Relaxed surfaces of Nd2Ni2In (Cmmm)

Miller indices refer to the conventional cell with roughly a = 4.1 Å, b = 14.4 Å, c = 3.8 Å. A slab's termination, or an adsorbate's site, needn't be the most stable one. Unless it was free, the lattice is the bulk crystal's, which may come from another functional.

A (010) slab (1 In, 2 Nd and 2 Ni atoms), relaxed in RPBE with the first 3 atoms held:
5
Lattice="3.8795 0 0 0 4.0542 0 0 0 20.8713" pbc="T T F"
Nd 1.94 0 6.604
Ni 0 2.027 7.518
Ni 0 0 8.887
Nd 1.94 2.027 9.897
In 0 0 11.83
